Relaxed point defects in Mg3N2 (Ia-3)

Each is one defect in a periodic cell, named by the atoms that it adds and removes. Nearby atoms may have rearranged, and its site needn't be the most stable one. Unless it was free, the lattice is the bulk crystal's, which may come from another functional.

One interstitial H atom (HMg48N32, charge +1), loosely relaxed in r2SCAN:
81
Lattice="0 0 -9.9319 0 9.9319 0 9.9319 0 0" pbc="T T T"
N 0.037 0.038 -9.894
N 7.467 7.154 -9.929
N 2.485 7.747 -9.92
H 0.635 0.638 -9.294
Mg 3.567 1.31 -8.968
Mg 6.329 3.652 -8.967
Mg 1.388 6.227 -8.978
Mg 8.517 8.603 -8.889
Mg 8.807 1.48 -8.554
Mg 0.965 3.567 -8.622
Mg 8.616 5.92 -8.551
Mg 5.937 6.345 -8.615
Mg 4.032 8.549 -8.624
Mg 6.227 0.953 -8.545
Mg 3.648 3.991 -8.55
Mg 1.377 8.808 -8.453
N 4.954 2.477 -7.766
N 9.922 7.435 -7.754
N 2.166 4.955 -7.454
N 7.136 4.96 -7.455
N 2.785 9.922 -7.461
N 7.747 0.012 -7.447
N 9.921 2.471 -7.147
N 4.972 7.451 -7.137
Mg 1.31 0.965 -6.365
Mg 3.652 5.93 -6.351
Mg 3.991 1.383 -6.284
Mg 5.93 3.581 -6.28
Mg 8.61 3.999 -6.34
Mg 0.966 6.329 -6.28
Mg 8.962 8.537 -6.253
Mg 6.28 8.962 -6.337
Mg 8.549 1.307 -5.899
Mg 1.383 3.647 -5.941
Mg 6.348 6.276 -5.932
Mg 3.591 8.61 -5.933
N 2.479 2.166 -4.977
N 7.451 2.795 -4.96
N -0.001 4.965 -4.964
N 4.964 4.964 -4.968
N 2.478 7.136 -4.972
N 7.451 7.763 -4.96
N 0.001 9.926 -4.974
N 4.968 9.931 -4.967
Mg 6.346 1.317 -3.994
Mg 3.582 3.652 -4.001
Mg 8.545 6.281 -3.993
Mg 1.381 8.616 -4.012
Mg 0.954 1.387 -3.705
Mg 8.963 3.595 -3.652
Mg 4.001 6.347 -3.656
Mg 5.939 8.545 -3.652
Mg 3.653 0.965 -3.603
Mg 6.276 4.001 -3.584
Mg 1.317 5.938 -3.586
Mg 8.62 8.966 -3.577
N 4.96 2.477 -2.796
N 0.003 7.467 -2.777
N 7.155 0.002 -2.465
N 2.795 4.972 -2.481
N 7.763 4.972 -2.481
N 2.178 9.923 -2.497
N 0.013 2.485 -2.185
N 4.972 7.451 -2.169
Mg 8.604 1.043 -1.415
Mg 1.307 4.032 -1.383
Mg 6.281 5.939 -1.387
Mg 3.679 8.962 -1.395
Mg 5.921 1.381 -1.315
Mg 3.999 3.591 -1.322
Mg 8.966 6.356 -1.312
Mg 1.043 8.517 -1.328
Mg 1.479 1.377 -1.124
Mg 8.538 3.68 -0.97
Mg 3.596 6.28 -0.969
Mg 6.356 8.62 -0.966
N 4.958 0 -0.006
N 7.436 2.178 -0.009
N 2.471 2.785 -0.01
N 4.965 4.967 -0.001
N 9.927 4.958 0

One interstitial H atom (HMg48N32, charge -1), relaxed in r2SCAN:
81
Lattice="0 0 -9.9319 0 9.9319 0 9.9319 0 0" pbc="T T T"
N 2.487 7.754 -9.928
Mg 3.594 1.308 -8.962
Mg 6.347 3.646 -8.962
Mg 1.368 6.29 -8.955
Mg 8.557 8.601 -8.957
Mg 6.28 0.98 -8.558
Mg 9.038 1.286 -8.568
Mg 0.953 3.599 -8.619
Mg 3.648 3.991 -8.551
Mg 8.612 5.913 -8.559
Mg 5.934 6.34 -8.617
Mg 4 8.559 -8.614
Mg 1.286 9 -8.504
N 4.962 2.498 -7.762
N 9.904 7.364 -7.765
N 2.184 4.964 -7.451
N 7.128 4.966 -7.451
N 2.885 9.93 -7.451
H 0.162 9.931 -7.45
N 7.67 9.93 -7.449
N 9.902 2.564 -7.135
N 4.963 7.432 -7.141
Mg 1.285 0.929 -6.399
Mg 4 1.372 -6.287
Mg 5.932 3.591 -6.285
Mg 8.611 4.014 -6.343
Mg 3.648 5.938 -6.349
Mg 0.953 6.326 -6.283
Mg 9.035 8.641 -6.332
Mg 6.279 8.952 -6.341
Mg 8.556 1.328 -5.942
Mg 1.367 3.639 -5.946
Mg 6.348 6.283 -5.941
Mg 3.595 8.62 -5.941
N 2.485 2.173 -4.976
N 7.437 2.798 -4.963
N 0.001 4.965 -4.951
N 4.961 4.968 -4.964
N 2.476 7.148 -4.967
N 7.453 7.755 -4.964
N 4.968 9.927 -4.952
N 9.904 0.029 -4.874
Mg 6.348 1.308 -3.996
Mg 3.583 3.65 -4
Mg 8.556 6.286 -3.999
Mg 1.367 8.628 -3.987
Mg 0.975 1.386 -3.657
Mg 8.958 3.59 -3.653
Mg 3.99 6.344 -3.653
Mg 5.939 8.55 -3.651
Mg 3.654 0.966 -3.594
Mg 6.275 3.994 -3.588
Mg 1.309 5.94 -3.585
Mg 8.614 8.958 -3.579
N 4.963 2.486 -2.79
N 0.003 7.434 -2.786
N 2.195 -0.001 -2.485
N 2.786 4.963 -2.485
N 7.749 4.965 -2.485
N 7.129 9.93 -2.484
N 0.003 2.496 -2.184
N 4.964 7.442 -2.178
Mg 8.614 0.972 -1.388
Mg 1.309 3.991 -1.382
Mg 6.274 5.935 -1.383
Mg 3.656 8.96 -1.379
Mg 5.938 1.376 -1.318
Mg 3.988 3.583 -1.316
Mg 8.958 6.342 -1.315
Mg 0.975 8.544 -1.313
Mg 1.368 1.301 -0.984
Mg 8.557 3.643 -0.972
Mg 3.584 6.278 -0.968
Mg 6.349 8.621 -0.972
N 9.907 9.9 -0.095
N 4.968 0.002 -0.017
N 7.453 2.175 -0.003
N 2.476 2.783 -0.001
N 0.001 4.964 -0.018
N 4.962 4.961 -0.005
N 7.438 7.13 -0.007

One interstitial H atom (HMg48N32, atomic moments summing to 0.7 μB), loosely relaxed in r2SCAN:
81
Lattice="0 0 -9.9319 0 9.9319 0 9.9319 0 0" pbc="T T T"
N 2.48 2.79 -9.929
N 2.481 7.764 -9.927
Mg 3.587 1.312 -8.965
Mg 6.347 3.653 -8.968
Mg 1.381 6.281 -8.962
Mg 8.563 8.611 -8.962
Mg 6.272 0.979 -8.563
Mg 8.983 1.375 -8.624
Mg 0.969 3.595 -8.621
Mg 8.611 5.917 -8.561
Mg 5.935 6.345 -8.619
Mg 4.002 8.553 -8.617
Mg 3.656 3.995 -8.55
Mg 1.304 8.98 -8.529
N 4.969 2.485 -7.762
N 9.918 7.404 -7.761
N 2.831 -0.001 -7.451
N 2.178 4.964 -7.45
N 7.134 4.964 -7.451
N 7.719 9.93 -7.451
H 9.914 0 -7.446
N 9.92 2.522 -7.139
N 4.969 7.445 -7.138
Mg 1.306 0.951 -6.372
Mg 3.656 5.933 -6.35
Mg 4 1.379 -6.283
Mg 5.934 3.585 -6.282
Mg 8.613 4.009 -6.343
Mg 0.967 6.331 -6.281
Mg 8.981 8.552 -6.277
Mg 6.273 8.954 -6.336
Mg 8.564 1.318 -5.937
Mg 1.382 3.647 -5.938
Mg 6.348 6.275 -5.937
Mg 3.587 8.618 -5.937
N 2.482 2.166 -4.974
N 7.45 2.794 -4.969
N 0.002 4.963 -4.96
N 4.965 4.965 -4.965
N 2.48 7.139 -4.972
N 7.451 7.758 -4.968
N 4.971 9.929 -4.964
N 9.921 0.009 -4.922
Mg 6.353 1.311 -3.999
Mg 3.583 3.649 -4
Mg 8.551 6.28 -3.997
Mg 1.383 8.616 -3.994
Mg 0.977 1.388 -3.652
Mg 8.966 3.583 -3.652
Mg 3.995 6.346 -3.652
Mg 3.655 0.963 -3.59
Mg 6.279 3.994 -3.586
Mg 1.316 5.936 -3.584
Mg 5.936 8.548 -3.648
Mg 8.614 8.954 -3.572
N 4.965 2.481 -2.797
N 0.003 7.443 -2.794
N 2.794 4.964 -2.484
N 7.76 4.965 -2.486
N 2.18 9.931 -2.486
N 7.135 9.93 -2.484
N 0.003 2.487 -2.175
N 4.965 7.446 -2.172
Mg 8.615 0.974 -1.396
Mg 1.316 3.997 -1.382
Mg 6.28 5.935 -1.385
Mg 3.655 8.962 -1.382
Mg 5.933 1.378 -1.322
Mg 3.994 3.582 -1.317
Mg 8.963 6.349 -1.316
Mg 0.975 8.543 -1.316
Mg 1.383 1.311 -0.979
Mg 8.55 3.651 -0.974
Mg 3.584 6.281 -0.965
Mg 6.352 8.616 -0.97
N 4.97 -0.001 -0.005
N 7.452 2.171 -0.001
N 0.002 4.965 -0.009
N 4.965 4.964 -0.004
N 7.45 7.135 -0.001
N 9.92 9.92 -0.048
